Relaxed structures from a DFT study of these cases:
- a 2-atom W cluster on bare WC(0001), ending in W
- a single W adatom on bare WC(0001), ending in W
- a 3-atom W cluster on bare WC(0001), ending in W
- a 4-atom W cluster on bare WC(0001), ending in W
- a 5-atom W cluster on bare WC(0001), ending in W
- a 6-atom W cluster on bare WC(0001), ending in W

They can include metastable forms and reference structures, such as a clean host or a free molecule. Learned potentials proposed many of the starting structures, and made any amorphous part.

A slab (C36W51), relaxed in RPBE with the first 36 atoms held:
87
Lattice="10.0706 0 0 -5.0353 8.7213 0 0 0 27" pbc="T T F"
W 0 0 2
W 5.035 0 2
W 2.518 1.454 2
W 7.553 1.454 2
W 0 2.907 2
W 5.035 2.907 2
W -2.518 4.361 2
W 2.518 4.361 2
W 0 5.814 2
W 5.035 5.814 2
W -2.518 7.268 2
W 2.518 7.268 2
C 1.678 0 3.416
C 6.714 0 3.416
C -0.839 1.454 3.416
C 4.196 1.454 3.416
C 1.678 2.907 3.416
C 6.714 2.907 3.416
C -0.839 4.361 3.416
C 4.196 4.361 3.416
C -3.357 5.814 3.416
C 1.678 5.814 3.416
C -0.839 7.268 3.416
C 4.196 7.268 3.416
W 0 0 4.833
W 5.035 0 4.833
W 2.518 1.454 4.833
W 7.553 1.454 4.833
W 0 2.907 4.833
W 5.035 2.907 4.833
W -2.518 4.361 4.833
W 2.518 4.361 4.833
W 0 5.814 4.833
W 5.035 5.814 4.833
W -2.518 7.268 4.833
W 2.518 7.268 4.833
C 6.714 -0.001 6.274
C 4.198 1.454 6.273
C 9.229 1.454 6.271
C 1.678 2.907 6.27
C 6.712 2.907 6.274
C -0.84 4.363 6.273
C 4.198 4.361 6.276
C 1.678 5.816 6.276
C 6.713 5.814 6.275
C -0.839 7.266 6.274
C 4.195 7.265 6.276
C -3.355 8.72 6.271
W 5.036 0.001 7.703
W 2.52 1.45 7.697
W 7.548 1.456 7.704
W -0.004 2.908 7.698
W 5.037 2.909 7.707
W -2.518 4.362 7.704
W 2.518 4.362 7.7
W 0 5.816 7.707
W 5.037 5.812 7.711
W -2.514 7.265 7.703
W 2.514 7.268 7.711
W 5.034 8.72 7.694
C 9.216 1.473 9.145
C 1.665 2.884 9.13
C -3.331 8.718 9.143
C 6.711 0.008 9.156
C 4.199 1.454 9.16
C 6.711 2.904 9.162
C -0.84 4.363 9.161
C 4.211 4.367 9.167
C -3.352 5.816 9.159
C 1.676 5.828 9.167
C -0.84 7.264 9.162
C 4.189 7.256 9.163
W 0.011 0.013 10.48
W 2.524 1.456 10.525
W 7.555 1.46 10.537
W 0 2.914 10.526
W 5.031 2.896 10.538
W 2.491 4.312 10.498
W 7.55 4.352 10.519
W -0.007 5.805 10.542
W -2.512 7.272 10.534
W -0.007 8.715 10.517
W 5.067 5.822 10.591
W 2.505 7.303 10.588
W 3.135 5.51 12.732
W 4.384 7.688 12.767
W 3.66 6.62 14.7

A slab (C36W51), relaxed in PBEsol with the first 36 atoms held:
87
Lattice="10.0706 0 0 -5.0353 8.7213 0 0 0 27" pbc="T T F"
W 0 0 2
W 5.035 0 2
W 2.518 1.454 2
W 7.553 1.454 2
W 0 2.907 2
W 5.035 2.907 2
W -2.518 4.361 2
W 2.518 4.361 2
W 0 5.814 2
W 5.035 5.814 2
W -2.518 7.268 2
W 2.518 7.268 2
C 1.678 0 3.416
C 6.714 0 3.416
C -0.839 1.454 3.416
C 4.196 1.454 3.416
C 1.678 2.907 3.416
C 6.714 2.907 3.416
C -0.839 4.361 3.416
C 4.196 4.361 3.416
C -3.357 5.814 3.416
C 1.678 5.814 3.416
C -0.839 7.268 3.416
C 4.196 7.268 3.416
W 0 0 4.833
W 5.035 0 4.833
W 2.518 1.454 4.833
W 7.553 1.454 4.833
W 0 2.907 4.833
W 5.035 2.907 4.833
W -2.518 4.361 4.833
W 2.518 4.361 4.833
W 0 5.814 4.833
W 5.035 5.814 4.833
W -2.518 7.268 4.833
W 2.518 7.268 4.833
C 6.714 0 6.25
C 4.198 1.454 6.248
C 9.229 1.455 6.246
C 1.678 2.907 6.245
C 6.712 2.907 6.249
C -0.84 4.363 6.249
C -3.358 5.814 6.25
C -0.839 7.266 6.249
C -3.354 8.72 6.246
C 4.198 4.36 6.252
C 1.677 5.816 6.252
C 4.195 7.265 6.252
W -5.036 8.72 7.649
W 5.035 0.001 7.66
W 2.521 1.451 7.654
W 7.548 1.456 7.661
W -0.004 2.909 7.654
W 5.037 2.908 7.664
W -2.518 4.361 7.661
W 2.518 4.362 7.656
W -0.001 5.815 7.664
W 5.037 5.811 7.667
W -2.513 7.264 7.66
W 2.514 7.268 7.667
C 6.709 0.011 9.091
C 4.199 1.453 9.095
C 9.216 1.476 9.079
C 1.664 2.881 9.064
C 6.711 2.904 9.099
C -0.841 4.363 9.097
C 4.212 4.367 9.101
C -3.349 5.815 9.094
C 1.675 5.828 9.1
C -0.84 7.263 9.098
C 4.189 7.256 9.092
C -3.329 8.719 9.078
W 0.011 0.013 10.39
W 2.525 1.456 10.439
W 0 2.915 10.44
W 2.488 4.307 10.41
W 7.55 4.352 10.434
W -2.513 7.273 10.45
W -0.007 8.715 10.433
W 7.557 1.459 10.452
W 5.03 2.897 10.453
W -0.005 5.804 10.456
W 5.068 5.825 10.5
W 2.505 7.305 10.497
W 3.138 5.516 12.574
W 4.379 7.679 12.61
W 3.656 6.618 14.512

A slab (C36W52), relaxed in r2SCAN+rVV10 with the first 36 atoms held:
88
Lattice="10.0706 0 0 -5.0353 8.7213 0 0 0 27" pbc="T T F"
W 0 0 2
W 5.035 0 2
W 2.518 1.454 2
W 7.553 1.454 2
W 0 2.907 2
W 5.035 2.907 2
W -2.518 4.361 2
W 2.518 4.361 2
W 0 5.814 2
W 5.035 5.814 2
W -2.518 7.268 2
W 2.518 7.268 2
C 1.678 0 3.416
C 6.714 0 3.416
C -0.839 1.454 3.416
C 4.196 1.454 3.416
C 1.678 2.907 3.416
C 6.714 2.907 3.416
C -0.839 4.361 3.416
C 4.196 4.361 3.416
C -3.357 5.814 3.416
C 1.678 5.814 3.416
C -0.839 7.268 3.416
C 4.196 7.268 3.416
W 0 0 4.833
W 5.035 0 4.833
W 2.518 1.454 4.833
W 7.553 1.454 4.833
W 0 2.907 4.833
W 5.035 2.907 4.833
W -2.518 4.361 4.833
W 2.518 4.361 4.833
W 0 5.814 4.833
W 5.035 5.814 4.833
W -2.518 7.268 4.833
W 2.518 7.268 4.833
C 6.712 0 6.253
C -0.839 1.457 6.25
C 4.197 1.452 6.255
C 1.677 2.91 6.256
C 6.717 2.909 6.25
C -0.836 4.364 6.256
C 4.193 4.362 6.251
C -3.356 5.816 6.254
C 1.674 5.813 6.256
C -0.839 7.268 6.26
C 4.192 7.266 6.25
C -3.356 8.72 6.255
W 5.037 0 7.678
W 2.518 1.454 7.663
W 7.561 1.451 7.661
W -0.004 2.915 7.671
W 5.041 2.907 7.657
W -2.511 4.363 7.665
W 2.512 4.368 7.671
W -0.002 5.818 7.683
W 5.033 5.806 7.661
W -2.519 7.266 7.678
W 2.512 7.263 7.665
W 5.033 8.717 7.657
C 4.209 1.458 9.093
C 9.224 1.454 9.082
C 1.662 2.935 9.095
C 6.753 2.906 9.073
C -0.832 4.37 9.121
C 4.2 4.367 9.082
C 1.667 5.813 9.121
C 6.713 5.805 9.093
C 4.178 7.233 9.073
C -0.844 7.276 9.14
C -3.367 8.713 9.094
C 1.687 8.718 9.093
W 5.098 2.949 10.436
W 4.968 8.688 10.436
W 5.046 0.032 10.517
W 2.485 1.511 10.476
W 7.547 1.457 10.45
W -0.009 2.88 10.517
W -2.507 4.371 10.455
W 2.546 4.354 10.517
W -0.008 5.828 10.491
W 5.036 5.821 10.45
W -2.55 7.274 10.517
W 2.503 7.264 10.455
W 1.281 0.705 12.568
W 3.785 2.149 12.568
W 1.486 3.24 12.644
W -1.483 8.382 12.655

A slab (C36W52, net moment 2 μB), relaxed in r2SCAN+rVV10 with the first 36 atoms held:
88
Lattice="10.0706 0 0 -5.0353 8.7213 0 0 0 27" pbc="T T F"
W 0 0 2
W 5.035 0 2
W 2.518 1.454 2
W 7.553 1.454 2
W 0 2.907 2
W 5.035 2.907 2
W -2.518 4.361 2
W 2.518 4.361 2
W 0 5.814 2
W 5.035 5.814 2
W -2.518 7.268 2
W 2.518 7.268 2
C 1.678 0 3.416
C 6.714 0 3.416
C -0.839 1.454 3.416
C 4.196 1.454 3.416
C 1.678 2.907 3.416
C 6.714 2.907 3.416
C -0.839 4.361 3.416
C 4.196 4.361 3.416
C -3.357 5.814 3.416
C 1.678 5.814 3.416
C -0.839 7.268 3.416
C 4.196 7.268 3.416
W 0 0 4.833
W 5.035 0 4.833
W 2.518 1.454 4.833
W 7.553 1.454 4.833
W 0 2.907 4.833
W 5.035 2.907 4.833
W -2.518 4.361 4.833
W 2.518 4.361 4.833
W 0 5.814 4.833
W 5.035 5.814 4.833
W -2.518 7.268 4.833
W 2.518 7.268 4.833
C 6.713 0.001 6.252
C -0.84 1.454 6.252
C 4.197 1.454 6.253
C 1.68 2.908 6.251
C 6.713 2.907 6.252
C -0.839 4.359 6.251
C 4.196 4.36 6.253
C 1.677 5.815 6.251
C 6.712 5.814 6.251
C -0.839 7.269 6.252
C 4.197 7.269 6.251
C -3.356 8.72 6.251
W 0.004 0.001 7.667
W 2.522 1.453 7.663
W 7.556 1.454 7.676
W 0.003 2.905 7.667
W 5.034 2.91 7.676
W 2.517 4.364 7.667
W 7.551 4.357 7.663
W -0.003 5.812 7.667
W 5.032 5.816 7.667
W -2.518 7.264 7.667
W 2.515 7.272 7.663
W -0.001 8.719 7.676
C -0.828 1.453 9.098
C 4.183 1.454 9.091
C 1.669 2.923 9.09
C 6.72 2.918 9.091
C -0.82 4.36 9.09
C 4.19 4.37 9.098
C -3.367 5.83 9.09
C 1.669 5.798 9.09
C -0.845 7.258 9.098
C 4.215 7.268 9.09
C -3.366 8.705 9.09
C 1.685 8.71 9.091
W 2.456 1.453 10.451
W 7.582 1.454 10.536
W -0.007 2.924 10.46
W 5.02 2.932 10.536
W 2.507 4.347 10.46
W -2.487 4.414 10.45
W 0.017 5.812 10.46
W 5.053 5.816 10.46
W 2.548 7.214 10.451
W -2.528 7.282 10.46
W -0.014 8.697 10.536
W 5.028 8.705 10.46
W 4.192 1.454 12.513
W 6.716 2.911 12.513
W 1.681 8.719 12.513
W 5.875 1.456 14.226

A slab (C36W52), relaxed in RPBE with the first 36 atoms held:
88
Lattice="10.0706 0 0 -5.0353 8.7213 0 0 0 27" pbc="T T F"
W 0 0 2
W 5.035 0 2
W 2.518 1.454 2
W 7.553 1.454 2
W 0 2.907 2
W 5.035 2.907 2
W -2.518 4.361 2
W 2.518 4.361 2
W 0 5.814 2
W 5.035 5.814 2
W -2.518 7.268 2
W 2.518 7.268 2
C 1.678 0 3.416
C 6.714 0 3.416
C -0.839 1.454 3.416
C 4.196 1.454 3.416
C 1.678 2.907 3.416
C 6.714 2.907 3.416
C -0.839 4.361 3.416
C 4.196 4.361 3.416
C -3.357 5.814 3.416
C 1.678 5.814 3.416
C -0.839 7.268 3.416
C 4.196 7.268 3.416
W 0 0 4.833
W 5.035 0 4.833
W 2.518 1.454 4.833
W 7.553 1.454 4.833
W 0 2.907 4.833
W 5.035 2.907 4.833
W -2.518 4.361 4.833
W 2.518 4.361 4.833
W 0 5.814 4.833
W 5.035 5.814 4.833
W -2.518 7.268 4.833
W 2.518 7.268 4.833
C 6.712 0 6.272
C -0.839 1.457 6.269
C 4.197 1.452 6.273
C 1.677 2.909 6.274
C 6.716 2.909 6.269
C -0.836 4.364 6.275
C 4.193 4.362 6.269
C -3.356 5.816 6.272
C 1.674 5.813 6.275
C -0.839 7.267 6.278
C 4.193 7.267 6.269
C -3.356 8.72 6.273
W 5.036 0 7.713
W 2.517 1.454 7.702
W 7.559 1.452 7.695
W -0.003 2.915 7.706
W 5.039 2.907 7.693
W -2.511 4.363 7.7
W 2.513 4.367 7.706
W -0.002 5.818 7.718
W 5.034 5.808 7.695
W -2.519 7.267 7.713
W 2.512 7.264 7.7
W 5.034 8.718 7.693
C 4.207 1.457 9.148
C 9.224 1.456 9.133
C 6.747 2.906 9.126
C 4.198 4.368 9.133
C 6.715 5.808 9.145
C 4.18 7.238 9.126
C -3.365 8.714 9.148
C 1.684 8.717 9.145
C 1.664 2.932 9.154
C -0.831 4.367 9.172
C 1.669 5.81 9.172
C -0.844 7.276 9.192
W 7.549 1.456 10.514
W 5.093 2.947 10.508
W -2.508 4.37 10.519
W 5.035 5.819 10.514
W 2.505 7.264 10.519
W 4.972 8.691 10.508
W 5.046 0.029 10.586
W 2.489 1.504 10.554
W -0.01 2.881 10.586
W 2.546 4.357 10.586
W -0.005 5.823 10.557
W -2.549 7.273 10.586
W 1.279 0.684 12.688
W 3.804 2.141 12.688
W 1.487 3.239 12.758
W -1.466 8.354 12.768

A slab (C36W52), relaxed in PBEsol with the first 36 atoms held:
88
Lattice="10.0706 0 0 -5.0353 8.7213 0 0 0 27" pbc="T T F"
W 0 0 2
W 5.035 0 2
W 2.518 1.454 2
W 7.553 1.454 2
W 0 2.907 2
W 5.035 2.907 2
W -2.518 4.361 2
W 2.518 4.361 2
W 0 5.814 2
W 5.035 5.814 2
W -2.518 7.268 2
W 2.518 7.268 2
C 1.678 0 3.416
C 6.714 0 3.416
C -0.839 1.454 3.416
C 4.196 1.454 3.416
C 1.678 2.907 3.416
C 6.714 2.907 3.416
C -0.839 4.361 3.416
C 4.196 4.361 3.416
C -3.357 5.814 3.416
C 1.678 5.814 3.416
C -0.839 7.268 3.416
C 4.196 7.268 3.416
W 0 0 4.833
W 5.035 0 4.833
W 2.518 1.454 4.833
W 7.553 1.454 4.833
W 0 2.907 4.833
W 5.035 2.907 4.833
W -2.518 4.361 4.833
W 2.518 4.361 4.833
W 0 5.814 4.833
W 5.035 5.814 4.833
W -2.518 7.268 4.833
W 2.518 7.268 4.833
C 6.712 0 6.247
C -0.839 1.457 6.245
C 4.197 1.452 6.248
C 1.677 2.911 6.249
C 6.716 2.909 6.245
C 4.193 4.362 6.245
C -3.356 5.816 6.247
C 4.193 7.267 6.245
C -3.356 8.72 6.248
C -0.836 4.364 6.25
C 1.674 5.813 6.25
C -0.839 7.267 6.253
W 5.04 2.907 7.65
W 5.033 8.717 7.65
W 5.038 0 7.669
W 2.517 1.454 7.653
W 7.559 1.451 7.653
W -0.004 2.916 7.662
W -2.511 4.363 7.658
W 2.512 4.369 7.662
W -0.002 5.818 7.675
W 5.034 5.808 7.653
W -2.519 7.266 7.669
W 2.512 7.263 7.658
C 4.208 1.457 9.078
C 9.222 1.455 9.069
C 1.661 2.936 9.081
C 6.75 2.906 9.063
C -0.832 4.368 9.108
C 4.199 4.369 9.069
C 1.668 5.812 9.108
C 6.714 5.805 9.081
C 4.179 7.236 9.063
C -0.844 7.275 9.125
C -3.366 8.713 9.078
C 1.686 8.717 9.081
W 7.549 1.455 10.431
W 5.093 2.947 10.424
W -2.508 4.369 10.436
W 5.036 5.819 10.431
W 2.506 7.264 10.436
W 4.972 8.691 10.424
W 5.045 0.033 10.495
W 2.486 1.509 10.451
W -0.009 2.879 10.496
W 2.547 4.355 10.496
W -0.006 5.824 10.473
W -2.551 7.276 10.495
W 1.292 0.69 12.548
W 3.793 2.132 12.548
W 1.502 3.213 12.61
W -1.479 8.376 12.621

A slab (C36W52, net moment 1.6 μB), relaxed in RPBE with the first 36 atoms held:
88
Lattice="10.0706 0 0 -5.0353 8.7213 0 0 0 27" pbc="T T F"
W 0 0 2
W 5.035 0 2
W 2.518 1.454 2
W 7.553 1.454 2
W 0 2.907 2
W 5.035 2.907 2
W -2.518 4.361 2
W 2.518 4.361 2
W 0 5.814 2
W 5.035 5.814 2
W -2.518 7.268 2
W 2.518 7.268 2
C 1.678 0 3.416
C 6.714 0 3.416
C -0.839 1.454 3.416
C 4.196 1.454 3.416
C 1.678 2.907 3.416
C 6.714 2.907 3.416
C -0.839 4.361 3.416
C 4.196 4.361 3.416
C -3.357 5.814 3.416
C 1.678 5.814 3.416
C -0.839 7.268 3.416
C 4.196 7.268 3.416
W 0 0 4.833
W 5.035 0 4.833
W 2.518 1.454 4.833
W 7.553 1.454 4.833
W 0 2.907 4.833
W 5.035 2.907 4.833
W -2.518 4.361 4.833
W 2.518 4.361 4.833
W 0 5.814 4.833
W 5.035 5.814 4.833
W -2.518 7.268 4.833
W 2.518 7.268 4.833
C 6.713 0 6.271
C -0.84 1.454 6.271
C 4.196 1.454 6.271
C 1.679 2.908 6.269
C 6.713 2.907 6.271
C -0.839 4.359 6.269
C 4.196 4.36 6.271
C 1.677 5.814 6.269
C 6.712 5.814 6.269
C -0.839 7.269 6.271
C 4.197 7.269 6.269
C -3.356 8.72 6.269
W 0.003 0.002 7.702
W 2.522 1.454 7.699
W 7.556 1.454 7.713
W 0.003 2.906 7.702
W 5.034 2.91 7.713
W 2.518 4.364 7.702
W 7.551 4.357 7.699
W -0.003 5.813 7.702
W 5.032 5.816 7.702
W -2.518 7.265 7.702
W 2.515 7.271 7.699
W -0.002 8.719 7.713
C 4.182 1.454 9.144
C 1.667 2.923 9.143
C 6.721 2.919 9.144
C -0.82 4.363 9.142
C -3.365 5.832 9.142
C 1.671 5.797 9.143
C 4.215 7.266 9.143
C -3.368 8.706 9.143
C 1.686 8.709 9.144
C -0.83 1.454 9.154
C 4.191 4.369 9.154
C -0.844 7.26 9.153
W 2.457 1.454 10.518
W -0.007 2.924 10.527
W 2.507 4.346 10.527
W -2.488 4.413 10.517
W 0.018 5.813 10.527
W 5.053 5.816 10.527
W 2.548 7.216 10.518
W -2.528 7.282 10.527
W 5.028 8.705 10.527
W 7.577 1.454 10.611
W 5.023 2.929 10.611
W -0.012 8.7 10.61
W 4.18 1.454 12.627
W 6.722 2.921 12.627
W 1.686 8.708 12.627
W 5.875 1.455 14.363

A slab (C36W52, net moment 1 μB), relaxed in PBEsol with the first 36 atoms held:
88
Lattice="10.0706 0 0 -5.0353 8.7213 0 0 0 27" pbc="T T F"
W 0 0 2
W 5.035 0 2
W 2.518 1.454 2
W 7.553 1.454 2
W 0 2.907 2
W 5.035 2.907 2
W -2.518 4.361 2
W 2.518 4.361 2
W 0 5.814 2
W 5.035 5.814 2
W -2.518 7.268 2
W 2.518 7.268 2
C 1.678 0 3.416
C 6.714 0 3.416
C -0.839 1.454 3.416
C 4.196 1.454 3.416
C 1.678 2.907 3.416
C 6.714 2.907 3.416
C -0.839 4.361 3.416
C 4.196 4.361 3.416
C -3.357 5.814 3.416
C 1.678 5.814 3.416
C -0.839 7.268 3.416
C 4.196 7.268 3.416
W 0 0 4.833
W 5.035 0 4.833
W 2.518 1.454 4.833
W 7.553 1.454 4.833
W 0 2.907 4.833
W 5.035 2.907 4.833
W -2.518 4.361 4.833
W 2.518 4.361 4.833
W 0 5.814 4.833
W 5.035 5.814 4.833
W -2.518 7.268 4.833
W 2.518 7.268 4.833
C 6.714 0 6.246
C -0.84 1.454 6.247
C 4.196 1.454 6.247
C 1.679 2.909 6.245
C 6.714 2.908 6.247
C -0.839 4.359 6.245
C 4.196 4.36 6.247
C 1.677 5.814 6.245
C 6.712 5.814 6.245
C -0.839 7.268 6.247
C 4.197 7.269 6.245
C -3.356 8.72 6.245
W 0.004 0.002 7.66
W 2.522 1.454 7.656
W 7.556 1.454 7.665
W 0.004 2.905 7.66
W 5.034 2.91 7.665
W 2.517 4.365 7.66
W 7.551 4.357 7.656
W -0.003 5.812 7.66
W 5.032 5.816 7.66
W -2.518 7.264 7.66
W 2.515 7.272 7.656
W -0.002 8.719 7.665
C -0.828 1.454 9.088
C 4.183 1.454 9.076
C 1.667 2.923 9.079
C 6.72 2.919 9.076
C -0.82 4.362 9.079
C 4.19 4.37 9.088
C -3.365 5.832 9.079
C 1.67 5.797 9.079
C -0.845 7.258 9.088
C 4.215 7.266 9.08
C -3.368 8.705 9.079
C 1.685 8.71 9.076
W 2.462 1.454 10.432
W -0.007 2.924 10.443
W 2.507 4.346 10.443
W -2.49 4.409 10.432
W 0.018 5.812 10.443
W 5.053 5.816 10.443
W 2.545 7.22 10.432
W -2.528 7.282 10.443
W 5.028 8.705 10.443
W 7.579 1.454 10.515
W 5.022 2.93 10.515
W -0.013 8.699 10.515
W 4.189 1.454 12.487
W 6.717 2.913 12.487
W 1.682 8.716 12.487
W 5.875 1.454 14.184

A slab (C36W53, net moment 0.4 μB), relaxed in r2SCAN+rVV10 with the first 36 atoms held:
89
Lattice="10.0706 0 0 -5.0353 8.7213 0 0 0 27" pbc="T T F"
W 0 0 2
W 5.035 0 2
W 2.518 1.454 2
W 7.553 1.454 2
W 0 2.907 2
W 5.035 2.907 2
W -2.518 4.361 2
W 2.518 4.361 2
W 0 5.814 2
W 5.035 5.814 2
W -2.518 7.268 2
W 2.518 7.268 2
C 1.678 0 3.416
C 6.714 0 3.416
C -0.839 1.454 3.416
C 4.196 1.454 3.416
C 1.678 2.907 3.416
C 6.714 2.907 3.416
C -0.839 4.361 3.416
C 4.196 4.361 3.416
C -3.357 5.814 3.416
C 1.678 5.814 3.416
C -0.839 7.268 3.416
C 4.196 7.268 3.416
W 0 0 4.833
W 5.035 0 4.833
W 2.518 1.454 4.833
W 7.553 1.454 4.833
W 0 2.907 4.833
W 5.035 2.907 4.833
W -2.518 4.361 4.833
W 2.518 4.361 4.833
W 0 5.814 4.833
W 5.035 5.814 4.833
W -2.518 7.268 4.833
W 2.518 7.268 4.833
C 4.194 1.452 6.249
C 6.717 2.904 6.249
C -0.84 7.269 6.249
C 1.673 0.001 6.252
C -0.837 1.45 6.255
C 1.679 2.906 6.254
C -0.836 4.362 6.252
C 4.197 4.362 6.251
C 1.677 5.816 6.254
C 6.711 5.816 6.25
C 4.193 7.27 6.259
C 1.679 8.72 6.254
W 5.032 0.005 7.664
W 2.515 1.448 7.67
W 7.559 1.45 7.673
W 0.003 2.903 7.672
W 5.042 2.904 7.658
W -2.512 4.364 7.659
W 2.521 4.363 7.671
W -0.002 5.82 7.668
W 5.037 5.816 7.673
W -2.523 7.275 7.665
W 2.512 7.267 7.683
W 5.029 8.72 7.684
C 6.707 0.014 9.099
C 4.195 1.447 9.076
C 9.232 1.444 9.119
C 1.699 2.885 9.076
C 6.744 2.895 9.067
C -0.853 4.356 9.092
C 4.209 4.351 9.088
C -3.357 5.838 9.065
C 1.66 5.821 9.105
C -0.857 7.293 9.077
C 4.188 7.26 9.132
C -3.374 8.72 9.112
W 5.096 2.862 10.438
W -0.004 8.714 10.447
W 2.545 1.435 10.515
W 7.558 1.443 10.482
W 0.012 2.921 10.522
W 2.52 4.309 10.487
W 7.517 4.38 10.467
W -0.116 5.831 10.488
W 5.049 5.788 10.504
W -2.549 7.279 10.454
W 2.474 7.262 10.521
W 5.036 8.696 10.492
W -1.133 3.834 12.522
W 3.908 3.789 12.583
W 1.194 5.068 12.573
W 3.595 6.234 12.606
W 1.581 2.647 12.676

A slab (C36W53, net moment 1.2 μB), relaxed in r2SCAN+rVV10 with the first 36 atoms held:
89
Lattice="10.0706 0 0 -5.0353 8.7213 0 0 0 27" pbc="T T F"
W 0 0 2
W 5.035 0 2
W 2.518 1.454 2
W 7.553 1.454 2
W 0 2.907 2
W 5.035 2.907 2
W -2.518 4.361 2
W 2.518 4.361 2
W 0 5.814 2
W 5.035 5.814 2
W -2.518 7.268 2
W 2.518 7.268 2
C 1.678 0 3.416
C 6.714 0 3.416
C -0.839 1.454 3.416
C 4.196 1.454 3.416
C 1.678 2.907 3.416
C 6.714 2.907 3.416
C -0.839 4.361 3.416
C 4.196 4.361 3.416
C -3.357 5.814 3.416
C 1.678 5.814 3.416
C -0.839 7.268 3.416
C 4.196 7.268 3.416
W 0 0 4.833
W 5.035 0 4.833
W 2.518 1.454 4.833
W 7.553 1.454 4.833
W 0 2.907 4.833
W 5.035 2.907 4.833
W -2.518 4.361 4.833
W 2.518 4.361 4.833
W 0 5.814 4.833
W 5.035 5.814 4.833
W -2.518 7.268 4.833
W 2.518 7.268 4.833
C 1.677 2.903 6.245
C 6.718 2.911 6.249
C 4.2 4.361 6.248
C 1.677 5.815 6.249
C -3.359 8.72 6.25
C 6.712 0.001 6.252
C -0.84 1.453 6.25
C 4.198 1.451 6.25
C -0.841 4.364 6.254
C -3.357 5.815 6.251
C -0.839 7.269 6.252
C 4.194 7.268 6.251
W 5.028 0.006 7.677
W 2.514 1.45 7.667
W 7.555 1.455 7.67
W -0.003 2.907 7.667
W 5.049 2.907 7.666
W -2.51 4.366 7.68
W 2.523 4.355 7.659
W 0.002 5.817 7.674
W 5.041 5.819 7.672
W -2.521 7.268 7.672
W 2.513 7.267 7.672
W 5.03 8.718 7.668
C 6.705 0.021 9.099
C 4.197 1.444 9.102
C 9.216 1.444 9.091
C 1.666 2.886 9.06
C 6.741 2.915 9.076
C -0.846 4.368 9.119
C 4.222 4.371 9.079
C -3.358 5.827 9.107
C 1.704 5.796 9.1
C -0.854 7.276 9.091
C 4.185 7.276 9.086
C -3.377 8.699 9.086
W 5.047 0.001 10.498
W 2.477 1.423 10.502
W 7.559 1.467 10.454
W -0.022 2.908 10.509
W 5.091 2.92 10.485
W 2.569 4.283 10.453
W -2.527 4.398 10.52
W 0.027 5.859 10.509
W 5.021 5.853 10.509
W -2.516 7.278 10.457
W 2.503 7.301 10.473
W 5.012 8.706 10.456
W 3.888 1.882 12.532
W -0.536 4.387 12.497
W 4.54 4.3 12.62
W 2.223 5.479 12.579
W 1.626 3.063 12.786

A slab (C36W53, net moment 0.9 μB), relaxed in r2SCAN+rVV10 with the first 36 atoms held:
89
Lattice="10.0706 0 0 -5.0353 8.7213 0 0 0 27" pbc="T T F"
W 0 0 2
W 5.035 0 2
W 2.518 1.454 2
W 7.553 1.454 2
W 0 2.907 2
W 5.035 2.907 2
W -2.518 4.361 2
W 2.518 4.361 2
W 0 5.814 2
W 5.035 5.814 2
W -2.518 7.268 2
W 2.518 7.268 2
C 1.678 0 3.416
C 6.714 0 3.416
C -0.839 1.454 3.416
C 4.196 1.454 3.416
C 1.678 2.907 3.416
C 6.714 2.907 3.416
C -0.839 4.361 3.416
C 4.196 4.361 3.416
C -3.357 5.814 3.416
C 1.678 5.814 3.416
C -0.839 7.268 3.416
C 4.196 7.268 3.416
W 0 0 4.833
W 5.035 0 4.833
W 2.518 1.454 4.833
W 7.553 1.454 4.833
W 0 2.907 4.833
W 5.035 2.907 4.833
W -2.518 4.361 4.833
W 2.518 4.361 4.833
W 0 5.814 4.833
W 5.035 5.814 4.833
W -2.518 7.268 4.833
W 2.518 7.268 4.833
C 4.192 1.45 6.247
C 6.717 2.901 6.244
C -3.359 5.816 6.248
C -0.842 7.269 6.248
C 1.672 0.003 6.254
C -0.834 1.453 6.255
C 1.678 2.907 6.254
C -0.835 4.359 6.252
C 4.196 4.362 6.25
C 1.677 5.816 6.253
C 4.195 7.27 6.258
C 1.679 8.719 6.251
W 5.031 0.004 7.662
W 10.066 0.001 7.684
W 2.511 1.45 7.671
W 7.561 1.446 7.666
W 0.002 2.906 7.681
W 5.041 2.902 7.651
W -2.511 4.363 7.651
W 2.518 4.361 7.671
W -0.002 5.821 7.667
W 5.038 5.815 7.671
W -2.524 7.277 7.667
W 2.512 7.266 7.681
C 6.744 2.88 9.047
C 1.662 0.003 9.117
C 6.712 0.007 9.098
C 4.192 1.443 9.069
C -0.834 1.452 9.122
C 1.677 2.885 9.093
C 4.208 4.347 9.081
C -0.856 4.373 9.092
C -3.346 5.831 9.063
C 1.664 5.829 9.098
C -0.864 7.299 9.074
C 4.193 7.258 9.13
W 5.033 0.003 10.445
W 5.096 2.847 10.423
W 7.502 4.34 10.442
W 2.544 1.447 10.522
W 7.564 1.43 10.461
W 2.535 4.294 10.485
W 5.06 5.781 10.496
W -0.109 5.878 10.504
W 2.491 7.245 10.522
W -2.55 7.283 10.461
W 5.033 8.698 10.494
W -0.017 2.966 10.564
W -1.102 4.424 12.482
W 3.874 3.689 12.569
W 1.314 5.137 12.578
W 3.664 6.186 12.606
W 1.507 2.623 12.656
